Relaxed structures: P-62m Pd2Ge(10-10) on P63/mmc Ru(0001)

4 cells of Pd2Ge(10-10) on 15 of Ru(0001), with [1-21-6] along [7-5-20]; the film is strained by +1.2% and +0.6% in the plane and −1.1% along its normal. The learned potential PET-MAD placed the film on the substrate, for up to three pairs of terminations. DFT then relaxed up to 6 Å on each side of the interface, with the rest of the substrate held and the rest of the film rigid, and the same atoms of each slab alone.

The interface (24 Ge, 48 Pd and 90 Ru atoms), relaxed in r2SCAN+rVV10:
162
Lattice="-2.6992 9.3502 0 -9.4471 -2.3375 0 0 0 35.84" pbc="T T F"
Ru -9.446 -0.78 6.705
Ru -6.747 -0.78 6.705
Ru -4.048 -0.78 6.705
Ru -8.097 1.557 6.705
Ru -5.397 1.557 6.705
Ru -2.698 1.557 6.705
Ru -9.446 3.895 6.705
Ru -6.747 3.895 6.705
Ru -4.048 3.895 6.705
Ru -1.349 3.895 6.705
Ru -10.796 6.232 6.705
Ru -8.097 6.232 6.705
Ru -5.397 6.232 6.705
Ru -2.698 6.232 6.705
Ru -4.048 8.57 6.705
Ru -8.097 -1.558 8.757
Ru -9.447 0.78 8.757
Ru -6.748 0.78 8.757
Ru -4.049 0.779 8.757
Ru -1.349 0.78 8.757
Ru -10.796 3.117 8.757
Ru -8.097 3.117 8.757
Ru -5.398 3.117 8.757
Ru -2.699 3.117 8.757
Ru -9.447 5.455 8.757
Ru -6.748 5.455 8.757
Ru -4.049 5.455 8.757
Ru -8.097 7.792 8.757
Ru -5.398 7.792 8.757
Ru -2.699 7.792 8.757
Ru -9.448 -0.78 10.908
Ru -6.749 -0.78 10.908
Ru -4.049 -0.78 10.908
Ru -8.098 1.557 10.908
Ru -5.399 1.557 10.908
Ru -2.7 1.557 10.908
Ru -9.448 3.895 10.908
Ru -6.749 3.895 10.908
Ru -4.049 3.895 10.908
Ru -1.35 3.895 10.908
Ru -10.797 6.232 10.908
Ru -8.098 6.232 10.908
Ru -5.399 6.232 10.908
Ru -2.7 6.232 10.908
Ru -4.049 8.57 10.908
Ru -8.095 -1.564 13.067
Ru -9.444 0.768 13.064
Ru -6.745 0.774 13.06
Ru -4.043 0.772 13.055
Ru -1.341 0.777 13.052
Ru -10.786 3.114 13.066
Ru -8.089 3.122 13.063
Ru -5.396 3.114 13.055
Ru -2.691 3.107 13.052
Ru -6.75 5.45 13.061
Ru -4.039 5.447 13.054
Ru -9.434 5.455 13.059
Ru -8.092 7.782 13.061
Ru -5.388 7.779 13.052
Ru -2.688 7.787 13.057
Ru -9.456 -0.792 15.204
Ru -6.75 -0.786 15.175
Ru -4.043 -0.783 15.161
Ru -2.701 1.549 15.161
Ru -8.123 1.575 15.162
Ru -5.391 1.559 15.176
Ru -9.451 3.905 15.205
Ru -6.729 3.897 15.19
Ru -4.049 3.883 15.174
Ru -1.361 3.901 15.183
Ru -10.784 6.234 15.181
Ru -8.093 6.234 15.202
Ru -5.399 6.204 15.172
Ru -2.698 6.232 15.167
Ru -4.027 8.585 15.17
Ru -6.774 0.788 17.15
Ru -5.354 7.769 17.144
Ru -9.431 0.803 17.22
Ru -4.034 0.772 17.248
Ru -8.088 3.121 17.233
Ru -2.727 3.084 17.241
Ru -4.04 5.441 17.217
Ru -9.437 5.464 17.241
Ru -2.688 7.841 17.222
Ru -8.127 -1.572 17.297
Ru -1.367 0.747 17.254
Ru -10.769 3.104 17.285
Ru -5.382 3.074 17.253
Ru -6.747 5.415 17.296
Ru -8.077 7.823 17.27
Ge -5.296 5.821 19.443
Pd -2.803 6.435 19.448
Ge -8.474 -0.121 19.457
Pd -5.946 0.457 19.495
Pd -9.243 2.31 19.486
Ge -2.189 4.033 19.489
Pd -6.031 8.336 19.482
Pd -0.295 0.039 19.671
Pd -3.421 1.891 19.675
Pd -6.561 3.618 19.659
Ge -8.346 7.296 19.654
Pd -9.579 5.168 19.853
Ge -2.282 0.319 21.314
Ge -5.319 2.059 21.319
Pd -0.958 2.513 21.334
Pd -4.097 4.318 21.315
Pd -7.405 -1.625 21.43
Ge -8.382 3.67 21.439
Ge -11.494 5.483 21.427
Pd -7.116 5.989 21.427
Pd -7.692 1.247 21.505
Pd -4.495 7.197 21.5
Pd -10.85 3.039 21.597
Pd -4.723 -0.438 21.721
Pd -0.357 0.183 22.899
Pd -3.379 1.922 22.876
Pd -6.391 3.662 22.909
Pd -9.483 5.362 22.919
Ge -8.574 -0.057 23.348
Ge -5.183 5.782 23.346
Ge -2.181 3.995 23.374
Ge -8.268 7.468 23.401
Pd -8.996 2.626 23.727
Pd -2.655 6.768 23.731
Pd -5.973 0.96 23.782
Pd -5.599 8.544 23.785
Pd -1.259 2.079 24.833
Pd -4.295 3.833 24.833
Pd -7.332 5.586 24.833
Pd -10.368 7.339 24.833
Ge -3.853 1.094 25.214
Ge -6.889 2.847 25.214
Ge -9.926 4.6 25.214
Ge -3.515 8.691 25.214
Pd -5.073 -1.02 25.634
Pd -8.11 0.733 25.634
Pd -1.699 4.824 25.634
Pd -4.736 6.577 25.634
Pd -9.445 -1.581 27.014
Pd -3.035 2.509 27.014
Pd -6.071 4.263 27.014
Pd -9.108 6.016 27.014
Ge -7.035 -0.913 27.202
Pd -2.69 -0.403 27.156
Ge -10.071 0.84 27.202
Pd -5.726 1.35 27.156
Pd -8.763 3.104 27.156
Ge -3.661 4.931 27.202
Ge -6.698 6.684 27.202
Pd -2.352 7.194 27.156
Pd -5.093 -1.056 28.703
Pd -8.13 0.697 28.703
Pd -1.719 4.787 28.703
Pd -4.756 6.541 28.703
Ge -3.854 1.09 28.965
Ge -6.891 2.843 28.965
Ge -9.927 4.596 28.965
Ge -3.517 8.687 28.965
Pd -1.464 1.726 29.154
Pd -4.5 3.479 29.154
Pd -7.537 5.232 29.154
Pd -10.573 6.985 29.154

The strained slab of P-62m Pd2Ge(10-10) alone (24 Ge and 48 Pd atoms), relaxed in r2SCAN+rVV10:
72
Lattice="-2.6992 9.3502 0 -9.4471 -2.3375 0 0 0 23.04" pbc="T T F"
Pd -6.213 0.491 6.672
Pd -9.247 2.254 6.672
Pd -2.838 6.34 6.671
Pd -5.868 8.098 6.671
Ge -8.598 -0.118 6.83
Ge -2.18 3.968 6.83
Ge -5.221 5.724 6.831
Ge -8.247 7.471 6.83
Pd -0.381 0.086 7.115
Pd -3.409 1.835 7.117
Pd -6.453 3.592 7.118
Pd -9.481 5.34 7.116
Pd -7.417 -1.594 8.624
Ge -2.325 0.213 8.606
Ge -5.364 1.964 8.596
Pd -1.008 2.497 8.641
Ge -8.4 3.719 8.606
Pd -4.044 4.25 8.63
Ge -11.436 5.473 8.595
Pd -7.08 6.002 8.643
Pd -4.726 -0.442 8.807
Pd -7.765 1.312 8.807
Pd -10.802 3.066 8.808
Pd -4.39 7.155 8.809
Pd -0.347 0.124 10.157
Pd -3.393 1.881 10.158
Pd -6.421 3.629 10.158
Pd -9.466 5.388 10.157
Ge -8.58 -0.104 10.587
Ge -2.174 3.988 10.588
Ge -5.207 5.739 10.588
Ge -8.247 7.495 10.587
Pd -5.978 0.9 10.991
Pd -9.012 2.659 10.993
Pd -2.603 6.747 10.993
Pd -5.637 8.503 10.994
Pd -1.263 2.054 12.07
Pd -4.3 3.807 12.07
Pd -7.336 5.56 12.07
Pd -10.373 7.313 12.07
Ge -3.857 1.068 12.451
Ge -6.894 2.821 12.451
Ge -9.931 4.574 12.451
Ge -3.52 8.665 12.451
Pd -5.078 -1.046 12.871
Pd -8.114 0.707 12.871
Pd -1.704 4.798 12.871
Pd -4.74 6.551 12.871
Pd -9.45 -1.607 14.25
Pd -3.039 2.484 14.25
Pd -6.076 4.237 14.25
Pd -9.112 5.99 14.25
Ge -7.04 -0.939 14.439
Pd -2.694 -0.429 14.393
Ge -10.076 0.814 14.439
Pd -5.731 1.325 14.393
Pd -8.768 3.078 14.393
Ge -3.666 4.905 14.439
Ge -6.702 6.658 14.439
Pd -2.357 7.169 14.393
Pd -5.098 -1.082 15.94
Pd -8.134 0.671 15.94
Pd -1.724 4.762 15.94
Pd -4.76 6.515 15.94
Ge -3.859 1.064 16.202
Ge -6.895 2.818 16.202
Ge -9.932 4.571 16.202
Ge -3.521 8.661 16.202
Pd -1.468 1.7 16.391
Pd -4.505 3.453 16.391
Pd -7.541 5.207 16.391
Pd -10.578 6.96 16.391

The interface (24 Ge, 48 Pd and 90 Ru atoms), relaxed in r2SCAN+rVV10:
162
Lattice="-2.6992 9.3502 0 -9.4471 -2.3375 0 0 0 35.84" pbc="T T F"
Ru -9.446 -0.78 6.632
Ru -6.747 -0.78 6.632
Ru -4.048 -0.78 6.632
Ru -8.097 1.557 6.632
Ru -5.397 1.557 6.632
Ru -2.698 1.557 6.632
Ru -9.446 3.895 6.632
Ru -6.747 3.895 6.632
Ru -4.048 3.895 6.632
Ru -1.349 3.895 6.632
Ru -10.796 6.232 6.632
Ru -8.097 6.232 6.632
Ru -5.397 6.232 6.632
Ru -2.698 6.232 6.632
Ru -4.048 8.57 6.632
Ru -8.097 -1.558 8.684
Ru -9.447 0.78 8.684
Ru -6.748 0.78 8.684
Ru -4.049 0.779 8.684
Ru -1.349 0.78 8.684
Ru -10.796 3.117 8.684
Ru -8.097 3.117 8.684
Ru -5.398 3.117 8.684
Ru -2.699 3.117 8.684
Ru -9.447 5.455 8.684
Ru -6.748 5.455 8.684
Ru -4.049 5.455 8.684
Ru -8.097 7.792 8.684
Ru -5.398 7.792 8.684
Ru -2.699 7.792 8.684
Ru -9.448 -0.78 10.836
Ru -6.749 -0.78 10.836
Ru -4.049 -0.78 10.836
Ru -8.098 1.557 10.836
Ru -5.399 1.557 10.836
Ru -2.7 1.557 10.836
Ru -9.448 3.895 10.836
Ru -6.749 3.895 10.836
Ru -4.049 3.895 10.836
Ru -1.35 3.895 10.836
Ru -10.797 6.232 10.836
Ru -8.098 6.232 10.836
Ru -5.399 6.232 10.836
Ru -2.7 6.232 10.836
Ru -4.049 8.57 10.836
Ru -8.087 -1.559 12.993
Ru -9.432 0.776 12.978
Ru -6.74 0.771 12.977
Ru -4.042 0.77 12.982
Ru -1.345 0.771 12.993
Ru -10.795 3.118 12.981
Ru -8.091 3.114 12.975
Ru -5.381 3.11 12.975
Ru -2.695 3.111 12.982
Ru -9.443 5.452 12.982
Ru -6.741 5.454 12.99
Ru -4.045 5.454 12.989
Ru -8.089 7.79 12.994
Ru -5.394 7.781 12.988
Ru -2.701 7.783 12.992
Ru -9.462 -0.772 15.105
Ru -6.736 -0.772 15.123
Ru -4.043 -0.791 15.117
Ru -5.395 1.538 15.107
Ru -8.083 1.565 15.083
Ru -2.702 1.555 15.092
Ru -9.441 3.891 15.104
Ru -6.732 3.881 15.077
Ru -4.04 3.909 15.119
Ru -1.342 3.9 15.086
Ru -10.815 6.236 15.097
Ru -8.11 6.238 15.115
Ru -5.397 6.234 15.124
Ru -2.699 6.228 15.12
Ru -4.064 8.575 15.132
Ru -8.122 -1.575 17.136
Ru -9.434 0.834 17.146
Ru -8.075 3.114 17.149
Ru -5.381 3.08 17.127
Ru -2.678 3.114 17.135
Ru -9.485 5.434 17.115
Ru -6.737 0.795 17.16
Ru -4.07 0.764 17.157
Ru -1.335 0.765 17.229
Ru -10.747 3.116 17.154
Ru -6.775 5.417 17.154
Ru -4.013 5.495 17.234
Ru -8.086 7.795 17.247
Ru -5.413 7.784 17.184
Ru -2.692 7.818 17.163
Ge -6.9 -1.628 19.328
Ge -3.764 4.002 19.262
Ge -10.052 0.02 19.38
Pd -2.959 1.653 19.424
Ge -6.38 6.245 19.383
Pd -8.868 2.303 19.55
Pd -6.32 3.676 19.481
Pd -2.124 6.454 19.484
Pd -11.997 6.982 19.465
Pd -5.663 0.75 19.593
Pd -8.771 5.232 19.576
Pd -5.114 8.326 19.797
Pd -8.036 -0.037 20.905
Pd -1.801 4.037 20.903
Pd -4.477 5.759 20.873
Pd -7.692 7.659 20.888
Ge -6.929 2.175 21.302
Ge -9.852 3.846 21.301
Ge -3.775 0.409 21.367
Ge -3.218 7.89 21.355
Pd -4.383 2.961 21.572
Pd -1.188 1.298 21.691
Pd -10.231 6.604 21.678
Pd -7.068 5.062 21.866
Pd -9.024 1.843 22.835
Pd -5.545 7.703 22.817
Pd -5.933 0.13 22.85
Pd -2.531 5.926 22.904
Ge -8.474 -0.778 23.222
Ge -2.069 3.286 23.223
Ge -4.983 5.002 23.226
Ge -8.161 6.863 23.236
Pd -3.288 1.188 23.6
Pd -6.353 2.92 23.573
Pd -9.341 4.669 23.551
Pd -2.931 8.778 23.591
Ge -2.228 -0.503 25.093
Pd -7.681 0.572 25.14
Ge -5.265 1.25 25.093
Pd -0.877 1.835 25.084
Pd -10.717 2.325 25.14
Ge -8.301 3.003 25.093
Pd -3.914 3.588 25.084
Ge -11.338 4.756 25.093
Pd -6.95 5.341 25.084
Pd -4.306 6.415 25.14
Pd -9.987 7.094 25.084
Pd -7.343 8.169 25.14
Pd -3.28 1.182 26.567
Pd -6.316 2.936 26.567
Pd -9.353 4.689 26.567
Pd -2.942 8.779 26.567
Ge -8.467 -0.778 27.059
Ge -2.057 3.312 27.059
Ge -5.093 5.065 27.059
Ge -8.13 6.819 27.059
Pd -5.868 0.204 27.378
Pd -8.904 1.957 27.378
Pd -2.494 6.048 27.378
Pd -5.53 7.801 27.378
Pd -1.203 1.276 28.471
Pd -4.239 3.029 28.471
Pd -7.276 4.782 28.471
Pd -10.312 6.535 28.471
Ge -3.731 0.408 28.871
Ge -6.767 2.161 28.871
Ge -9.804 3.915 28.871
Ge -3.393 8.005 28.871
Pd -7.989 0.032 29.236
Pd -1.578 4.123 29.236
Pd -4.615 5.876 29.236
Pd -7.651 7.63 29.236

The strained slab of P-62m Pd2Ge(10-10) alone (24 Ge and 48 Pd atoms), relaxed in r2SCAN+rVV10:
72
Lattice="-2.6992 9.3502 0 -9.4471 -2.3375 0 0 0 23.04" pbc="T T F"
Ge -6.89 -1.558 6.624
Ge -9.948 0.157 6.606
Ge -3.519 4.279 6.619
Ge -6.569 6.009 6.611
Pd -9.277 -2.248 6.656
Pd -2.914 1.869 6.651
Pd -5.913 3.603 6.656
Pd -8.985 5.378 6.66
Pd -5.598 0.688 6.925
Pd -8.63 2.447 6.911
Pd -2.218 6.522 6.918
Pd -5.246 8.293 6.924
Pd -8.025 0.02 8.128
Pd -1.586 4.09 8.128
Pd -4.642 5.859 8.128
Pd -7.656 7.604 8.127
Ge -3.716 0.438 8.492
Ge -6.758 2.192 8.491
Ge -9.788 3.939 8.491
Ge -3.368 8.027 8.492
Pd -1.147 1.375 8.904
Pd -4.16 3.167 8.933
Pd -7.212 4.894 8.912
Pd -10.227 6.686 8.941
Pd -5.929 0.107 10.077
Pd -8.961 1.869 10.085
Pd -2.551 5.951 10.077
Pd -5.585 7.71 10.084
Ge -8.476 -0.773 10.44
Ge -2.046 3.304 10.44
Ge -5.095 5.067 10.44
Ge -8.116 6.814 10.44
Pd -3.296 1.163 10.779
Pd -6.328 2.914 10.778
Pd -9.368 4.67 10.777
Pd -2.954 8.758 10.779
Ge -2.233 -0.507 12.308
Ge -5.269 1.246 12.308
Pd -0.882 1.831 12.299
Ge -8.306 3 12.308
Pd -3.918 3.584 12.299
Ge -11.342 4.753 12.308
Pd -6.955 5.337 12.299
Pd -9.991 7.091 12.299
Pd -7.685 0.568 12.355
Pd -10.722 2.321 12.355
Pd -4.311 6.412 12.355
Pd -7.348 8.165 12.355
Pd -3.284 1.179 13.782
Pd -6.321 2.932 13.782
Pd -9.357 4.685 13.782
Pd -2.947 8.776 13.782
Ge -8.472 -0.782 14.274
Ge -2.061 3.309 14.274
Ge -5.098 5.062 14.274
Ge -8.134 6.815 14.274
Pd -5.872 0.2 14.593
Pd -8.909 1.953 14.593
Pd -2.498 6.044 14.593
Pd -5.535 7.797 14.593
Pd -1.207 1.272 15.686
Pd -4.244 3.025 15.686
Pd -7.28 4.778 15.686
Pd -10.317 6.531 15.686
Ge -3.735 0.405 16.086
Ge -6.772 2.158 16.086
Ge -9.808 3.911 16.086
Ge -3.398 8.002 16.086
Pd -7.993 0.029 16.451
Pd -1.583 4.12 16.451
Pd -4.619 5.873 16.451
Pd -7.656 7.626 16.451

The interface (24 Ge, 48 Pd and 90 Ru atoms), relaxed in r2SCAN+rVV10:
162
Lattice="-2.6992 9.3502 0 -9.4471 -2.3375 0 0 0 35.84" pbc="T T F"
Ru -9.446 -0.78 6.715
Ru -6.747 -0.78 6.715
Ru -4.048 -0.78 6.715
Ru -8.097 1.557 6.715
Ru -5.397 1.557 6.715
Ru -2.698 1.557 6.715
Ru -9.446 3.895 6.715
Ru -6.747 3.895 6.715
Ru -4.048 3.895 6.715
Ru -1.349 3.895 6.715
Ru -10.796 6.232 6.715
Ru -8.097 6.232 6.715
Ru -5.397 6.232 6.715
Ru -2.698 6.232 6.715
Ru -4.048 8.57 6.715
Ru -8.097 -1.558 8.767
Ru -9.447 0.78 8.767
Ru -6.748 0.78 8.767
Ru -4.049 0.779 8.767
Ru -1.349 0.78 8.767
Ru -10.796 3.117 8.767
Ru -8.097 3.117 8.767
Ru -5.398 3.117 8.767
Ru -2.699 3.117 8.767
Ru -9.447 5.455 8.767
Ru -6.748 5.455 8.767
Ru -4.049 5.455 8.767
Ru -8.097 7.792 8.767
Ru -5.398 7.792 8.767
Ru -2.699 7.792 8.767
Ru -9.448 -0.78 10.919
Ru -6.749 -0.78 10.919
Ru -4.049 -0.78 10.919
Ru -8.098 1.557 10.919
Ru -5.399 1.557 10.919
Ru -2.7 1.557 10.919
Ru -9.448 3.895 10.919
Ru -6.749 3.895 10.919
Ru -4.049 3.895 10.919
Ru -1.35 3.895 10.919
Ru -10.797 6.232 10.919
Ru -8.098 6.232 10.919
Ru -5.399 6.232 10.919
Ru -2.7 6.232 10.919
Ru -4.049 8.57 10.919
Ru -8.098 -1.569 13.059
Ru -9.442 0.768 13.068
Ru -6.738 0.779 13.066
Ru -4.038 0.773 13.079
Ru -1.345 0.766 13.062
Ru -10.784 3.112 13.062
Ru -8.092 3.116 13.062
Ru -5.397 3.114 13.069
Ru -2.696 3.107 13.066
Ru -9.437 5.447 13.063
Ru -6.736 5.451 13.074
Ru -4.047 5.453 13.067
Ru -8.08 7.792 13.062
Ru -5.39 7.79 13.085
Ru -2.697 7.799 13.07
Ru -6.758 -0.779 15.145
Ru -9.449 -0.793 15.196
Ru -4.032 -0.778 15.209
Ru -2.695 1.548 15.198
Ru -8.104 1.561 15.182
Ru -5.395 1.573 15.194
Ru -9.44 3.899 15.202
Ru -6.764 3.889 15.193
Ru -4.06 3.889 15.183
Ru -1.356 3.889 15.157
Ru -10.777 6.217 15.172
Ru -8.094 6.236 15.191
Ru -5.395 6.239 15.211
Ru -2.685 6.25 15.16
Ru -4.055 8.566 15.244
Ru -8.079 -1.557 17.215
Ru -9.428 0.745 17.231
Ru -6.78 0.755 17.218
Ru -10.805 3.102 17.217
Ru -2.735 3.099 17.216
Ru -3.987 5.437 17.182
Ru -8.116 7.834 17.177
Ru -4.036 0.82 17.294
Ru -1.336 0.806 17.267
Ru -8.082 3.123 17.27
Ru -5.387 3.142 17.284
Ru -6.762 5.43 17.255
Ru -9.408 5.464 17.293
Ru -2.675 7.785 17.27
Ru -5.409 7.755 17.399
Pd -8.13 -0.179 19.433
Ge -6.638 1.87 19.437
Ge -9.983 3.778 19.442
Pd -1.508 3.756 19.389
Pd -5.09 5.472 19.438
Pd -7.644 6.906 19.454
Ge -3.672 7.605 19.533
Ge -3.828 -0.15 19.553
Pd -10.607 6.277 19.638
Pd -4.16 2.571 19.666
Pd -7.543 4.168 19.767
Pd -1.237 0.968 19.948
Pd -5.972 -0.321 21.147
Pd -8.882 1.819 21.109
Pd -2.713 5.585 21.122
Pd -5.641 7.426 21.242
Ge -2.158 2.936 21.538
Ge -8.554 -1.181 21.557
Ge -5.072 4.612 21.629
Ge -8.33 6.495 21.664
Pd -3.42 0.84 21.834
Pd -6.261 2.525 21.817
Pd -9.57 4.437 21.823
Pd -2.992 8.369 21.839
Ge -8.334 2.748 23.34
Pd -7.055 4.955 23.343
Pd -7.775 0.291 23.37
Ge -5.348 0.896 23.42
Pd -0.977 1.46 23.357
Pd -1.293 4.335 23.369
Pd -4.387 6.118 23.432
Ge -1.986 6.733 23.421
Pd -7.378 7.859 23.446
Ge -4.969 8.569 23.395
Pd -3.972 3.21 23.459
Pd -10.114 6.755 23.468
Pd -3.361 0.838 24.921
Pd -6.398 2.591 24.921
Pd -9.434 4.344 24.921
Pd -3.024 8.435 24.921
Ge -8.536 -1.105 25.301
Ge -2.125 2.986 25.301
Ge -5.162 4.739 25.301
Ge -8.198 6.492 25.301
Pd -5.994 -0.22 25.636
Pd -9.031 1.533 25.636
Pd -2.62 5.624 25.636
Pd -5.657 7.377 25.636
Pd -1.214 1.051 26.796
Pd -4.25 2.804 26.796
Pd -7.287 4.557 26.796
Pd -10.323 6.311 26.796
Ge -3.789 0.103 27.211
Ge -6.825 1.856 27.211
Ge -9.862 3.609 27.211
Ge -3.451 7.7 27.211
Pd -8.076 -0.318 27.607
Pd -1.666 3.773 27.607
Pd -4.702 5.526 27.607
Pd -7.739 7.279 27.607
Pd -5.641 0.397 28.796
Pd -8.678 2.15 28.796
Pd -2.267 6.241 28.796
Pd -5.303 7.994 28.796
Pd -2.945 1.554 29.034
Pd -5.982 3.307 29.034
Pd -9.018 5.06 29.034
Pd -12.055 6.814 29.034
Ge -9.996 -0.14 29.137
Ge -3.586 3.95 29.137
Ge -6.622 5.704 29.137
Ge -9.659 7.457 29.137

The strained slab of P-62m Pd2Ge(10-10) alone (24 Ge and 48 Pd atoms), relaxed in r2SCAN+rVV10:
72
Lattice="-2.6992 9.3502 0 -9.4471 -2.3375 0 0 0 23.04" pbc="T T F"
Pd -7.819 -0.405 6.623
Pd -1.864 3.949 6.623
Pd -4.444 5.439 6.622
Pd -7.938 7.455 6.623
Ge -3.649 0.002 6.936
Ge -6.97 1.92 6.936
Ge -9.722 3.508 6.936
Ge -3.596 7.763 6.936
Pd -1.21 1.048 7.226
Pd -7.283 4.555 7.227
Pd -4.33 2.657 7.393
Pd -10.404 6.164 7.393
Pd -5.779 0.148 8.346
Pd -2.405 5.991 8.346
Pd -9.066 1.468 8.477
Pd -5.692 7.311 8.477
Ge -8.543 -1.109 8.763
Ge -2.111 2.97 8.763
Ge -5.167 4.735 8.763
Ge -8.185 6.477 8.763
Pd -3.204 0.79 9.245
Pd -6.51 2.699 9.246
Pd -9.278 4.297 9.245
Pd -3.136 8.542 9.246
Pd -4.008 3.214 10.621
Pd -10.082 6.721 10.621
Pd -7.661 0.193 10.672
Ge -5.286 1.001 10.659
Pd -1.424 4.384 10.671
Ge -11.359 4.507 10.659
Pd -4.287 6.037 10.672
Pd -7.498 7.891 10.671
Pd -0.922 1.55 10.771
Ge -8.425 2.577 10.754
Pd -6.995 5.056 10.772
Ge -5.051 8.421 10.754
Pd -3.356 0.838 12.227
Pd -6.393 2.591 12.227
Pd -9.429 4.344 12.227
Pd -3.019 8.435 12.227
Ge -8.53 -1.105 12.607
Ge -2.12 2.986 12.607
Ge -5.156 4.739 12.607
Ge -8.193 6.492 12.607
Pd -5.989 -0.22 12.942
Pd -9.025 1.533 12.942
Pd -2.615 5.624 12.942
Pd -5.652 7.377 12.942
Pd -1.208 1.051 14.102
Pd -4.245 2.804 14.102
Pd -7.281 4.557 14.102
Pd -10.318 6.31 14.102
Ge -3.783 0.103 14.517
Ge -6.82 1.856 14.517
Ge -9.857 3.609 14.517
Ge -3.446 7.7 14.517
Pd -8.071 -0.318 14.913
Pd -1.66 3.773 14.913
Pd -4.697 5.526 14.913
Pd -7.733 7.279 14.913
Pd -5.636 0.397 16.102
Pd -8.672 2.15 16.102
Pd -2.262 6.241 16.102
Pd -5.298 7.994 16.102
Pd -2.94 1.554 16.34
Pd -5.976 3.307 16.34
Pd -9.013 5.06 16.34
Pd -12.049 6.813 16.34
Ge -9.991 -0.14 16.443
Ge -3.58 3.95 16.443
Ge -6.617 5.703 16.443
Ge -9.654 7.457 16.443
